Relaxed point defects in Nd3ErO6 (R-3)

Each is one defect in a periodic cell, named by the atoms that it adds and removes. Nearby atoms may have rearranged, and its site needn't be the most stable one. Unless it was free, the lattice is the bulk crystal's, which may come from another functional.

One O vacancy (Er6Nd18O35, charge +2), loosely relaxed in r2SCAN:
59
Lattice="4.9711 -8.6101 0 -4.9711 -8.6101 0 0 0 -11.5594" pbc="T T T"
O -1.173 -13.04 -10.787
O 1.981 -11.742 -10.683
O -0.758 -9.663 -10.724
O -3.894 -7.261 -10.182
O 3.282 -8.368 -10.146
Nd 0.942 -8.043 -10.114
Nd -2.423 -5.417 -10.107
Nd 1.502 -3.764 -10.111
O 0.652 -1.593 -10.143
Er 0.018 -11.445 -9.622
Nd -0.923 -14.837 -9.452
Nd -2.513 -8.936 -9.166
Nd 3.478 -10.554 -9.135
O -1.028 -7.094 -9.109
O 1.768 -5.977 -9.075
O -0.622 -4.144 -9.109
O -1.959 -11.233 -8.562
O 0.68 -13.401 -8.497
O 1.211 -9.905 -8.51
Er 0.034 -5.738 -7.704
O -3.041 -8.876 -6.876
O 3.804 -10.141 -6.84
Nd -2.403 -11.18 -6.316
Nd 1.533 -9.494 -6.252
O -1.654 -5.492 -6.262
O 1.051 -4.363 -6.253
Nd 1.056 -13.682 -6.24
O 0.659 -7.312 -6.241
Er 0.097 -0.176 -5.629
O -1.027 -12.942 -5.36
O 1.722 -11.72 -5.298
O -0.639 -9.911 -5.324
Nd -1.51 -7.703 -5.308
Nd -0.91 -3.474 -5.256
Nd 2.315 -5.99 -5.125
O 3.072 -8.218 -4.756
O -3.843 -6.985 -4.78
O 0.812 -1.861 -4.636
Er -0.013 -11.478 -3.865
O -1.228 -7.32 -3.039
O 1.906 -5.964 -2.965
O -0.794 -3.929 -2.998
O 0.635 -13.073 -2.472
O -1.707 -11.254 -2.475
O 1.048 -10.125 -2.49
Nd 2.503 -8.285 -2.39
Nd -3.479 -6.651 -2.427
Nd 0.929 -2.337 -2.352
Er -0.055 -5.753 -1.876
Nd -1.527 -13.416 -1.48
Nd -0.948 -9.197 -1.45
O -3.282 -8.861 -1.453
O -0.67 -15.617 -1.386
Nd 2.419 -11.817 -1.432
O 3.889 -9.965 -1.444
O 0.771 -7.59 -0.832
O -2.013 -5.507 -0.821
O 1.181 -4.17 -0.806
Er 0.012 -0.038 -0.025

One O vacancy (Er6Nd18O35, charge +1, atomic moments summing to 0.4 μB), relaxed in r2SCAN:
59
Lattice="4.9711 -8.6101 0 -4.9711 -8.6101 0 0 0 -11.5594" pbc="T T T"
O -1.18 -13.064 -10.738
O 1.979 -11.721 -10.709
O -0.769 -9.658 -10.73
O -3.911 -7.249 -10.157
O 3.276 -8.362 -10.15
Nd 0.937 -8.033 -10.119
Nd -2.44 -5.4 -10.109
Nd 1.508 -3.77 -10.114
O 0.647 -1.585 -10.141
Er 0.014 -11.46 -9.627
Nd -0.935 -14.886 -9.291
Nd -2.518 -8.94 -9.154
Nd 3.467 -10.554 -9.139
O -1.046 -7.092 -9.116
O 1.724 -5.974 -9.122
O -0.63 -4.141 -9.112
O 0.742 -13.338 -8.522
O -1.962 -11.235 -8.55
O 1.205 -9.895 -8.524
Er 0.024 -5.741 -7.709
O -3.015 -8.875 -6.871
O 3.792 -10.188 -6.848
Nd 1.007 -13.713 -6.258
Nd -2.419 -11.165 -6.296
Nd 1.531 -9.505 -6.259
O 0.65 -7.318 -6.252
O -1.679 -5.5 -6.282
O 1.059 -4.38 -6.26
Er 0.058 -0.118 -5.694
O -1.038 -12.891 -5.317
O 1.709 -11.724 -5.289
O -0.637 -9.903 -5.3
Nd -1.512 -7.703 -5.308
Nd -0.925 -3.471 -5.28
Nd 2.376 -6.03 -5.191
O 3.044 -8.296 -4.72
O -3.823 -7.003 -4.745
O 0.794 -1.84 -4.665
Er -0.005 -11.484 -3.859
O -1.212 -7.32 -3.038
O 1.94 -5.971 -2.991
O -0.78 -3.922 -3.012
O -1.703 -11.256 -2.452
O 1.055 -10.13 -2.461
O 0.64 -13.073 -2.446
Nd 2.513 -8.281 -2.403
Nd -3.467 -6.653 -2.429
Nd 0.935 -2.313 -2.379
Er -0.029 -5.747 -1.899
Nd -0.942 -9.195 -1.452
O -0.652 -15.628 -1.425
Nd -1.516 -13.434 -1.448
Nd 2.441 -11.819 -1.438
O 3.905 -9.964 -1.435
O -3.274 -8.853 -1.439
O 0.771 -7.582 -0.837
O -1.99 -5.504 -0.826
O 1.191 -4.162 -0.818
Er -4.964 -8.621 -0.016

One Nd vacancy (Er6Nd17O36, charge -3), loosely relaxed in r2SCAN:
59
Lattice="4.9711 -8.6101 0 -4.9711 -8.6101 0 0 0 -11.5594" pbc="T T T"
Er 4.952 -8.584 -11.501
O -1.191 -12.662 -10.97
O 1.952 -11.727 -10.782
O -0.755 -9.554 -10.681
O 3.096 -8.736 -10.494
O -3.678 -7.359 -10.357
Nd 1.022 -7.962 -10.094
Nd -2.527 -5.423 -10.073
Nd 1.604 -3.831 -10.098
O 0.638 -1.615 -10.123
Er 0.005 -11.477 -9.625
Nd 3.419 -10.6 -9.174
Nd -2.508 -8.924 -9.156
O 1.556 -5.931 -9.195
O -0.678 -4.148 -9.129
O -1.125 -7.078 -9.005
O 1.022 -13.048 -8.471
O -1.948 -11.233 -8.499
O 1.196 -9.824 -8.509
Er -0.011 -5.72 -7.734
O 3.771 -10.188 -6.857
O -3.014 -8.854 -6.835
O -0.762 -15.406 -6.627
Nd 0.861 -13.798 -6.366
Nd -2.466 -11.144 -6.252
Nd 1.525 -9.515 -6.264
O 0.643 -7.323 -6.27
O 1.043 -4.37 -6.279
O -1.731 -5.507 -6.245
Er 4.956 -8.592 -5.741
O -1.067 -12.805 -5.274
O 1.69 -11.71 -5.277
O -0.639 -9.881 -5.282
Nd -1.534 -7.683 -5.291
Nd 2.461 -6.096 -5.328
Nd -0.961 -3.458 -5.312
O 0.773 -1.868 -4.675
O 2.968 -8.417 -4.616
O -3.733 -7.09 -4.594
Er 0.014 -11.476 -3.87
O -0.785 -3.948 -3.057
O -1.181 -7.356 -3.008
O 1.953 -6.001 -3.035
O 0.667 -13.073 -2.464
O -1.695 -11.243 -2.48
O 1.034 -10.13 -2.404
Nd -3.434 -6.68 -2.356
Nd 0.932 -2.311 -2.417
Nd 2.512 -8.276 -2.345
Er -0.001 -5.747 -1.928
Nd -1.5 -13.415 -1.473
O 3.95 -9.986 -1.53
O -3.275 -8.899 -1.463
O -0.638 -15.624 -1.445
Nd 2.459 -11.808 -1.443
Nd -0.945 -9.215 -1.383
O 0.74 -7.549 -0.838
O -1.953 -5.468 -0.841
O 1.178 -4.175 -0.849

One Nd vacancy (Er6Nd17O36, charge -2, atomic moments summing to 0.8 μB), loosely relaxed in r2SCAN:
59
Lattice="4.9711 -8.6101 0 -4.9711 -8.6101 0 0 0 -11.5594" pbc="T T T"
Er -0.016 -17.156 -11.497
O -1.195 -12.707 -10.937
O 1.972 -11.721 -10.774
O -0.757 -9.584 -10.691
O 3.118 -8.686 -10.413
O -3.675 -7.351 -10.312
Nd 0.981 -8.038 -10.115
Nd -2.52 -5.423 -10.101
Nd 1.62 -3.718 -10.149
O 0.645 -1.586 -10.117
Er 0.018 -11.498 -9.608
Nd 3.427 -10.608 -9.181
O 1.544 -5.896 -9.198
O -0.585 -4.186 -9.163
Nd -2.494 -8.922 -9.133
O -1.063 -7.071 -9.047
O 1.07 -13.046 -8.472
O -1.943 -11.23 -8.505
O 1.204 -9.84 -8.524
Er -0.06 -5.729 -7.645
O 3.769 -10.207 -6.875
O -3.009 -8.85 -6.84
O -0.783 -15.406 -6.677
Nd 0.848 -13.792 -6.367
Nd -2.469 -11.143 -6.255
Nd 1.521 -9.53 -6.27
O 0.636 -7.329 -6.283
O 1.035 -4.382 -6.272
O -1.736 -5.517 -6.248
Er 4.95 -8.603 -5.765
O -1.078 -12.814 -5.278
O 1.687 -11.715 -5.275
O -0.644 -9.889 -5.282
Nd -1.541 -7.707 -5.272
Nd 2.46 -6.103 -5.31
Nd -0.973 -3.451 -5.293
O 0.761 -1.859 -4.684
O 2.968 -8.423 -4.636
O -3.751 -7.081 -4.625
Er 0.01 -11.483 -3.866
O -1.188 -7.35 -3.007
O 1.951 -6 -3.027
O -0.783 -3.938 -3.044
O 0.654 -13.075 -2.456
O -1.705 -11.24 -2.479
O 1.037 -10.134 -2.405
Nd 2.512 -8.278 -2.366
Nd -3.444 -6.671 -2.38
Nd 0.923 -2.287 -2.413
Er -0.003 -5.745 -1.922
Nd -1.509 -13.422 -1.475
O 3.937 -9.975 -1.49
O -0.641 -15.62 -1.444
Nd 2.46 -11.819 -1.445
Nd -0.953 -9.214 -1.407
O -3.28 -8.88 -1.446
O 0.743 -7.563 -0.83
O -1.96 -5.48 -0.845
O 1.177 -4.156 -0.85

One Er vacancy (Er5Nd18O36, charge -3), loosely relaxed in r2SCAN:
59
Lattice="4.9711 -8.6101 0 -4.9711 -8.6101 0 0 0 -11.5594" pbc="T T T"
O -1.187 -13.054 -10.753
O 1.962 -11.719 -10.751
O -0.772 -9.661 -10.752
O 3.273 -8.37 -10.146
Nd 0.942 -8.041 -10.114
O -3.918 -7.255 -10.141
Nd -2.465 -5.403 -10.11
Nd 1.525 -3.772 -10.11
O 0.645 -1.586 -10.143
Er 0.002 -11.477 -9.639
Nd -0.937 -14.901 -9.153
Nd 3.437 -10.58 -9.157
Nd -2.493 -8.948 -9.159
O -1.046 -7.08 -9.225
O 1.69 -5.977 -9.22
O -0.637 -4.159 -9.225
O 0.804 -13.276 -8.576
O -1.959 -11.27 -8.575
O 1.16 -9.883 -8.573
Er 0.002 -5.736 -7.749
O -0.931 -15.081 -6.957
O 3.583 -10.488 -6.958
O -2.647 -8.87 -6.959
O 0.614 -7.338 -6.4
O -1.694 -5.468 -6.402
O 1.082 -4.405 -6.4
Nd 0.891 -13.793 -6.218
Nd -2.45 -11.094 -6.212
Nd 1.558 -9.549 -6.211
Nd -1.558 -7.666 -5.348
Nd 2.452 -6.121 -5.349
Nd -0.889 -3.424 -5.345
O -1.078 -12.81 -5.161
O 1.697 -11.749 -5.159
O -0.612 -9.877 -5.162
O 2.649 -8.344 -4.602
O -3.583 -6.728 -4.604
O 0.932 -2.133 -4.605
Er 0.001 -11.477 -3.813
O -1.157 -7.331 -2.988
O 1.961 -5.944 -2.986
O -0.802 -3.938 -2.986
Nd 2.494 -8.266 -2.401
Nd -3.434 -6.636 -2.406
Nd 0.941 -2.313 -2.409
O 0.64 -13.057 -2.338
O -1.687 -11.238 -2.341
O 1.048 -10.135 -2.335
Er 0.001 -5.737 -1.923
Nd -1.523 -13.443 -1.451
Nd 2.467 -11.812 -1.452
O -0.642 -15.629 -1.419
O 3.921 -9.96 -1.42
Nd -0.939 -9.173 -1.448
O -3.271 -8.844 -1.414
O 0.774 -7.553 -0.809
O -1.961 -5.496 -0.811
O 1.189 -4.16 -0.809
Er -4.97 -8.607 -0.001

One Er vacancy (Er5Nd18O36, charge -2, atomic moments summing to 0.9 μB), loosely relaxed in r2SCAN:
59
Lattice="4.9711 -8.6101 0 -4.9711 -8.6101 0 0 0 -11.5594" pbc="T T T"
O -1.189 -13.06 -10.749
O 1.967 -11.72 -10.747
O -0.77 -9.659 -10.749
O 3.272 -8.367 -10.147
Nd 0.94 -8.04 -10.112
O -3.918 -7.254 -10.142
Nd -2.46 -5.405 -10.112
Nd 1.524 -3.772 -10.112
O 0.643 -1.587 -10.142
Er 0.001 -11.476 -9.642
Nd -0.937 -14.902 -9.168
Nd 3.435 -10.578 -9.173
Nd -2.492 -8.945 -9.164
O -1.043 -7.078 -9.209
O 1.692 -5.975 -9.198
O -0.637 -4.155 -9.208
O 0.803 -13.281 -8.578
O -1.962 -11.269 -8.578
O 1.167 -9.886 -8.57
Er 0 -5.734 -7.751
O -2.653 -8.869 -6.957
O -0.929 -15.086 -6.946
O 3.585 -10.484 -6.943
O 0.618 -7.326 -6.383
O -1.692 -5.475 -6.378
O 1.071 -4.399 -6.37
Nd 0.899 -13.776 -6.244
Nd -2.434 -11.092 -6.238
Nd 1.54 -9.535 -6.217
Nd -1.539 -7.678 -5.345
Nd 2.439 -6.122 -5.325
Nd -0.897 -3.442 -5.316
O -1.068 -12.815 -5.192
O 1.693 -11.74 -5.185
O -0.615 -9.887 -5.177
O 2.654 -8.345 -4.604
O -3.582 -6.731 -4.618
O 0.931 -2.128 -4.615
Er 0.002 -11.481 -3.811
O -1.165 -7.33 -2.992
O 1.964 -5.946 -2.985
O -0.801 -3.934 -2.982
O 0.64 -13.06 -2.354
O -1.689 -11.24 -2.363
O 1.046 -10.137 -2.352
Nd 2.494 -8.269 -2.397
Nd -3.432 -6.636 -2.389
Nd 0.938 -2.314 -2.392
Er 0.001 -5.74 -1.921
O -0.64 -15.628 -1.422
Nd -1.52 -13.444 -1.45
Nd 2.462 -11.81 -1.449
O 3.919 -9.96 -1.419
Nd -0.938 -9.175 -1.448
O -3.27 -8.847 -1.415
O 0.773 -7.556 -0.812
O -1.964 -5.495 -0.815
O 1.192 -4.157 -0.813
Er -4.97 -8.607 -0.001

One interstitial O atom (Er6Nd18O37, charge -1, atomic moments summing to 0.9 μB), loosely relaxed in r2SCAN:
61
Lattice="4.9711 -8.6101 0 -4.9711 -8.6101 0 0 0 -11.5594" pbc="T T T"
O -1.169 -13.067 -10.727
O 1.961 -11.704 -10.724
O -0.784 -9.677 -10.725
O -3.887 -7.184 -10.361
O 0.694 -1.659 -10.366
O 3.203 -8.388 -10.341
Nd 0.895 -8.059 -10.11
Nd -2.45 -5.357 -10.111
Nd 1.563 -3.813 -10.112
Er 0.003 -11.482 -9.617
Nd -0.891 -15.051 -9.098
Nd 3.547 -10.477 -9.101
Nd -2.644 -8.918 -9.117
O -1.103 -7.085 -9.105
O 1.719 -6.033 -9.099
O -0.604 -4.115 -9.107
O 0.769 -13.343 -8.516
O -1.994 -11.21 -8.518
O 1.235 -9.891 -8.516
O -4.955 -8.617 -8.393
Er 0 -5.742 -7.705
O -0.82 -15.282 -6.774
O 3.705 -10.288 -6.775
O -2.899 -8.868 -6.783
O 0.642 -7.332 -6.277
O -1.702 -5.502 -6.281
O 1.053 -4.386 -6.277
Nd 0.931 -13.749 -6.223
Nd -2.437 -11.154 -6.224
Nd 1.498 -9.54 -6.224
Er 4.963 -8.608 -5.917
Nd -1.507 -7.685 -5.278
Nd 2.435 -6.064 -5.278
Nd -0.934 -3.468 -5.272
O -1.066 -12.817 -5.217
O 1.692 -11.732 -5.21
O -0.632 -9.888 -5.221
O 2.988 -8.365 -4.707
O -3.773 -7.018 -4.703
O 0.778 -1.834 -4.704
Er -0.003 -11.479 -3.808
O -1.188 -7.313 -3.01
O 1.954 -5.984 -3.006
O -0.769 -3.927 -3.003
O 0.657 -13.061 -2.399
O -1.701 -11.257 -2.399
O 1.037 -10.118 -2.396
Nd 2.498 -8.276 -2.429
Nd -3.445 -6.64 -2.427
Nd 0.942 -2.307 -2.429
Er 0 -5.741 -1.901
O -0.647 -15.637 -1.523
O 3.918 -9.961 -1.524
O -3.274 -8.845 -1.518
Nd -1.504 -13.452 -1.422
Nd 2.458 -11.796 -1.421
Nd -0.954 -9.191 -1.415
O 0.743 -7.567 -0.817
O -1.954 -5.467 -0.821
O 1.214 -4.19 -0.819
Er -0.001 -0.002 -0.094

One interstitial Nd atom (Er6Nd19O36, charge +2, atomic moments summing to 0.6 μB), loosely relaxed in r2SCAN:
61
Lattice="4.9711 -8.6101 0 -4.9711 -8.6101 0 0 0 -11.5594" pbc="T T T"
Er 4.97 -8.608 -11.475
O -1.274 -12.939 -10.832
O 1.899 -11.855 -10.833
O -0.623 -9.653 -10.834
Nd 1.03 -7.983 -10.175
Nd -2.457 -5.516 -10.173
Nd 1.421 -3.729 -10.174
O 3.353 -8.329 -9.859
O 0.568 -1.54 -9.859
O -3.925 -7.347 -9.848
Er 0.001 -11.483 -9.721
Nd -1.028 -14.616 -9.325
Nd 3.23 -10.798 -9.333
Nd -2.203 -9.026 -9.338
O -0.956 -7.129 -9.22
O 1.678 -5.872 -9.214
O -0.728 -4.22 -9.214
O 0.772 -13.264 -8.605
O -1.933 -11.255 -8.605
O 1.16 -9.924 -8.602
Nd -4.968 -8.61 -8.013
Er -0.002 -5.742 -7.741
O -0.788 -15.392 -6.928
O 3.78 -10.209 -6.93
O -2.992 -8.848 -6.928
O -1.698 -5.502 -6.351
Nd 0.942 -13.744 -6.305
Nd -2.431 -11.169 -6.302
Nd 1.488 -9.535 -6.3
O 0.642 -7.331 -6.349
O 1.055 -4.392 -6.35
O -1.059 -12.843 -5.324
O 1.711 -11.721 -5.317
O -0.648 -9.887 -5.324
Nd -1.482 -7.675 -5.315
Nd 2.417 -6.057 -5.315
Nd -0.93 -3.489 -5.312
Er 0.001 -0.002 -5.06
O 2.888 -8.368 -4.681
O -3.719 -6.927 -4.682
O 0.836 -1.927 -4.682
Er 0 -11.482 -3.897
O -1.217 -7.329 -3.04
O 1.983 -6.003 -3.039
O -0.766 -3.894 -3.038
O 0.616 -13.11 -2.49
O -1.721 -11.197 -2.494
O 1.103 -10.132 -2.493
Nd 2.58 -8.289 -2.364
Nd -3.496 -6.705 -2.366
Nd 0.913 -2.232 -2.368
Er 0.001 -5.741 -1.958
Nd -1.553 -13.398 -1.536
Nd 2.439 -11.865 -1.536
Nd -0.882 -9.177 -1.533
O -0.663 -15.572 -1.162
O 3.877 -10.009 -1.156
O -3.207 -8.86 -1.148
O 0.829 -7.549 -0.859
O -1.981 -5.549 -0.862
O 1.153 -4.123 -0.859

One interstitial Er atom (Er7Nd18O36, charge +2, atomic moments summing to 0.5 μB), loosely relaxed in r2SCAN:
61
Lattice="4.9711 -8.6101 0 -4.9711 -8.6101 0 0 0 -11.5594" pbc="T T T"
Er -0.001 -17.217 -11.443
O -1.28 -12.937 -10.831
O 1.901 -11.862 -10.831
O -0.618 -9.648 -10.832
Nd 1.038 -7.985 -10.17
Nd -2.464 -5.522 -10.167
Nd 1.421 -3.72 -10.17
O 3.378 -8.332 -9.772
O -3.939 -7.367 -9.761
O 0.559 -1.518 -9.772
Er 0.002 -11.484 -9.733
Nd -1.029 -14.614 -9.293
Nd 3.228 -10.797 -9.301
Nd -2.202 -9.026 -9.306
O -0.947 -7.131 -9.215
O 1.675 -5.863 -9.209
O -0.734 -4.226 -9.211
O 0.775 -13.26 -8.603
O -1.929 -11.261 -8.604
O 1.153 -9.922 -8.602
Er -4.967 -8.609 -8.091
Er -0.002 -5.742 -7.736
O -0.718 -15.509 -6.965
O 3.847 -10.088 -6.969
O -3.129 -8.849 -6.966
Nd 0.953 -13.763 -6.317
Nd -2.453 -11.167 -6.314
Nd 1.503 -9.518 -6.315
O 0.636 -7.328 -6.341
O -1.693 -5.501 -6.344
O 1.054 -4.397 -6.341
O -1.053 -12.859 -5.357
O 1.72 -11.707 -5.35
O -0.664 -9.884 -5.358
Nd -1.497 -7.678 -5.31
Nd 2.425 -6.069 -5.311
Nd -0.927 -3.479 -5.308
Er 0 -0.002 -5.169
O 2.89 -8.362 -4.696
O -3.715 -6.933 -4.695
O 0.828 -1.929 -4.697
Er -0.001 -11.482 -3.92
O -1.222 -7.334 -3.045
O 1.99 -6.005 -3.045
O -0.767 -3.887 -3.044
O 0.61 -13.114 -2.51
O -1.721 -11.191 -2.514
O 1.107 -10.135 -2.513
Nd 2.604 -8.298 -2.376
Nd -3.513 -6.719 -2.377
Nd 0.909 -2.207 -2.378
Er 0.001 -5.741 -1.963
Nd -1.553 -13.39 -1.531
Nd 2.431 -11.869 -1.532
Nd -0.877 -9.182 -1.528
O -0.664 -15.57 -1.121
O 3.876 -10.013 -1.11
O -3.205 -8.858 -1.106
O 0.838 -7.549 -0.859
O -1.984 -5.556 -0.861
O 1.148 -4.116 -0.859

O in place of one Nd atom (Er6Nd17O37, charge +1), loosely relaxed in r2SCAN:
60
Lattice="4.9711 -8.6101 0 -4.9711 -8.6101 0 0 0 -11.5594" pbc="T T T"
Er -4.915 -8.528 -11.515
O -1.189 -12.738 -10.903
O 2.029 -11.742 -10.737
O -0.686 -9.611 -10.712
O 3.164 -8.731 -10.442
O -3.605 -7.363 -10.3
Nd 0.992 -8.104 -10.143
Nd -2.415 -5.44 -10.125
Nd 1.621 -3.701 -10.125
O 0.726 -1.595 -10.131
Er 0.051 -11.537 -9.612
Nd 3.487 -10.65 -9.156
O -0.47 -4.232 -9.167
Nd -2.428 -8.915 -9.129
O -0.905 -7.082 -9.09
O 2.056 -6.12 -8.755
O 3.411 -6.54 -8.565
O 1.09 -13.118 -8.508
O -1.908 -11.219 -8.507
O 1.24 -9.855 -8.533
Er -0.048 -5.73 -7.602
O 3.749 -6.734 -7.211
O 3.764 -10.193 -6.854
O -3.033 -8.864 -6.861
Nd 0.927 -13.714 -6.364
Nd -2.453 -11.157 -6.273
Nd 1.509 -9.499 -6.279
O -1.712 -5.499 -6.276
O 0.602 -7.314 -6.207
O 1.01 -4.364 -6.222
Er 0.016 -0.104 -5.737
O -1.065 -12.88 -5.324
O 1.666 -11.74 -5.331
O -0.665 -9.902 -5.307
Nd -1.559 -7.713 -5.283
Nd -0.975 -3.444 -5.256
Nd 2.34 -6.02 -5.18
O -3.879 -6.991 -4.784
O 3.019 -8.287 -4.716
O 0.744 -1.801 -4.671
Er -0.008 -11.487 -3.878
O -1.231 -7.322 -3.033
O 1.917 -5.983 -2.977
O -0.797 -3.909 -3.013
O 0.64 -13.053 -2.459
O -1.711 -11.236 -2.479
O 1.037 -10.114 -2.473
Nd -3.486 -6.64 -2.452
Nd 2.522 -8.267 -2.377
Nd 0.924 -2.306 -2.377
Er -0.036 -5.732 -1.897
O -0.634 -15.62 -1.452
O -3.284 -8.859 -1.492
Nd -1.506 -13.423 -1.44
Nd 2.43 -11.798 -1.435
O 3.943 -9.953 -1.447
Nd -0.958 -9.183 -1.445
O -2.007 -5.479 -0.87
O 0.754 -7.568 -0.842
O 1.175 -4.16 -0.812

O in place of one Nd atom (Er6Nd17O37, charge -1), loosely relaxed in r2SCAN:
60
Lattice="4.9711 -8.6101 0 -4.9711 -8.6101 0 0 0 -11.5594" pbc="T T T"
Er 0.02 -17.164 -11.499
O -1.196 -12.744 -10.921
O 2.013 -11.758 -10.772
O -0.667 -9.612 -10.712
O 3.168 -8.763 -10.421
O -3.588 -7.382 -10.342
O 0.728 -1.633 -10.152
Nd 1.056 -8.092 -10.123
Nd -2.436 -5.454 -10.125
Nd 1.627 -3.746 -10.105
Er 0.05 -11.553 -9.63
Nd 3.462 -10.651 -9.182
Nd -2.418 -8.926 -9.174
O -0.492 -4.24 -9.173
O -0.911 -7.091 -9.083
O 2.013 -6.143 -8.637
O 1.117 -13.105 -8.499
O -1.912 -11.235 -8.511
O 1.223 -9.871 -8.523
O 3.474 -6.102 -8.327
Er -0.036 -5.742 -7.623
O 3.836 -6.813 -7.055
O 3.756 -10.215 -6.866
O -3.038 -8.851 -6.888
Nd 0.886 -13.73 -6.386
Nd -2.467 -11.145 -6.288
Nd 1.504 -9.499 -6.284
O -1.729 -5.503 -6.272
O 0.574 -7.32 -6.178
O 0.999 -4.352 -6.221
Er -0.018 -0.068 -5.794
O -1.084 -12.848 -5.323
O 1.653 -11.734 -5.337
O -0.675 -9.896 -5.314
Nd -1.58 -7.711 -5.285
Nd -0.989 -3.444 -5.279
Nd 2.354 -6.032 -5.231
O -3.879 -7.004 -4.763
O 3.009 -8.318 -4.704
O 0.731 -1.783 -4.7
Er -0.015 -11.481 -3.879
O -1.225 -7.335 -3.035
O 1.934 -5.988 -3.003
O -0.782 -3.927 -3.044
O 0.649 -13.063 -2.484
O -1.708 -11.239 -2.488
O 1.037 -10.115 -2.471
Nd 2.532 -8.282 -2.374
Nd -3.477 -6.659 -2.425
Nd 0.921 -2.294 -2.405
Er -0.025 -5.742 -1.91
Nd -1.502 -13.413 -1.455
Nd 2.448 -11.8 -1.456
O 3.943 -9.969 -1.512
O -3.277 -8.874 -1.488
O -0.636 -15.62 -1.444
Nd -0.948 -9.197 -1.418
O -1.993 -5.481 -0.885
O 0.764 -7.556 -0.837
O 1.171 -4.169 -0.82

O in place of one Nd atom (Er6Nd17O37, charge -3), loosely relaxed in r2SCAN:
60
Lattice="4.9711 -8.6101 0 -4.9711 -8.6101 0 0 0 -11.5594" pbc="T T T"
Er 4.888 -8.635 -11.524
O -3.234 -7.495 -10.978
O -1.22 -12.672 -10.928
O 1.924 -11.723 -10.761
O -0.772 -9.566 -10.669
O 3.046 -8.755 -10.485
Nd 0.985 -7.957 -10.084
Nd 1.573 -3.838 -10.076
O 0.618 -1.607 -10.111
Nd -2.54 -5.383 -10.045
O -4.138 -7.222 -9.783
Er -0.018 -11.467 -9.6
O 1.516 -5.931 -9.176
Nd 3.383 -10.591 -9.142
Nd -2.532 -8.948 -9.128
O -0.724 -4.151 -9.114
O -1.179 -7.074 -8.977
O -1.978 -11.204 -8.479
O 1.164 -9.806 -8.489
O 1.024 -12.99 -8.427
Er -0.045 -5.73 -7.708
O 3.735 -10.179 -6.836
O -3.039 -8.855 -6.801
O -0.79 -15.4 -6.608
Nd 0.831 -13.793 -6.348
O 1.017 -4.369 -6.274
Nd -2.491 -11.141 -6.224
Nd 1.488 -9.514 -6.238
O 0.613 -7.321 -6.246
O -1.762 -5.512 -6.222
Er 4.929 -8.583 -5.717
O -1.095 -12.804 -5.253
Nd -1.567 -7.684 -5.26
Nd 2.435 -6.091 -5.312
Nd -0.994 -3.458 -5.306
O 1.661 -11.71 -5.249
O -0.671 -9.88 -5.245
O 0.74 -1.876 -4.676
O 2.933 -8.414 -4.597
O -3.763 -7.087 -4.559
Er -0.015 -11.483 -3.844
O -0.818 -3.945 -3.054
O -1.212 -7.341 -2.977
O 1.93 -5.994 -3.018
O -1.722 -11.262 -2.454
O 0.635 -13.073 -2.428
O 0.993 -10.119 -2.385
Nd 0.91 -2.335 -2.428
Nd 2.469 -8.266 -2.334
Nd -3.456 -6.684 -2.303
Er -0.031 -5.737 -1.905
O -3.322 -8.941 -1.556
O 3.923 -9.981 -1.501
O -0.678 -15.631 -1.404
Nd -1.526 -13.422 -1.439
Nd 2.433 -11.802 -1.428
Nd -0.991 -9.213 -1.366
O 0.705 -7.547 -0.825
O -1.955 -5.409 -0.832
O 1.159 -4.176 -0.82

O in place of one Nd atom (Er6Nd17O37, charge -5), loosely relaxed in r2SCAN:
60
Lattice="4.9711 -8.6101 0 -4.9711 -8.6101 0 0 0 -11.5594" pbc="T T T"
O -1.172 -12.667 -10.95
O 1.899 -11.706 -10.794
O -0.767 -9.541 -10.693
O 3.032 -8.73 -10.671
O -3.618 -7.28 -10.617
O 0.706 -1.7 -10.538
Nd 0.988 -7.983 -10.102
Nd -2.553 -5.353 -10.073
Nd 1.613 -3.805 -10.132
Er 0.015 -11.417 -9.62
O 1.508 -5.94 -9.245
Nd 3.598 -10.399 -9.098
Nd -2.734 -8.867 -9.11
O -0.655 -4.048 -9.104
O -1.224 -7.027 -8.987
O 0.955 -13.045 -8.457
O -1.997 -11.179 -8.507
O 1.24 -9.787 -8.509
O 0.111 -0.275 -8.278
Er -0.033 -5.688 -7.767
O 3.587 -10.333 -6.696
O -2.764 -8.835 -6.705
O -0.796 -15.301 -6.583
Nd 0.86 -13.767 -6.313
O 0.639 -7.299 -6.319
O -1.726 -5.471 -6.267
O 1.049 -4.353 -6.303
Nd -2.435 -11.123 -6.231
Nd 1.479 -9.527 -6.223
Er -4.957 -8.631 -6.149
Nd -1.499 -7.626 -5.268
Nd 2.435 -6.085 -5.329
Nd -0.966 -3.469 -5.289
O -1.088 -12.774 -5.209
O 1.659 -11.753 -5.178
O -0.616 -9.862 -5.176
O 2.863 -8.383 -4.661
O 0.782 -1.858 -4.74
O -3.7 -6.986 -4.647
Er -0.001 -11.46 -3.812
O -1.179 -7.31 -2.977
O 1.928 -5.964 -3.039
O -0.781 -3.93 -3.032
Nd 0.92 -2.287 -2.46
O 0.664 -13.034 -2.401
O -1.715 -11.231 -2.432
O 0.992 -10.095 -2.357
Nd 2.473 -8.25 -2.395
Nd -3.433 -6.632 -2.4
Er -0.011 -5.715 -1.902
O 3.929 -9.941 -1.666
O -0.661 -15.597 -1.557
O -3.304 -8.854 -1.612
Nd -1.508 -13.407 -1.457
Nd 2.455 -11.749 -1.408
Nd -0.991 -9.176 -1.356
O 1.205 -4.184 -0.867
O 0.706 -7.524 -0.838
O -1.937 -5.394 -0.839
Er 4.94 -8.555 -0.049
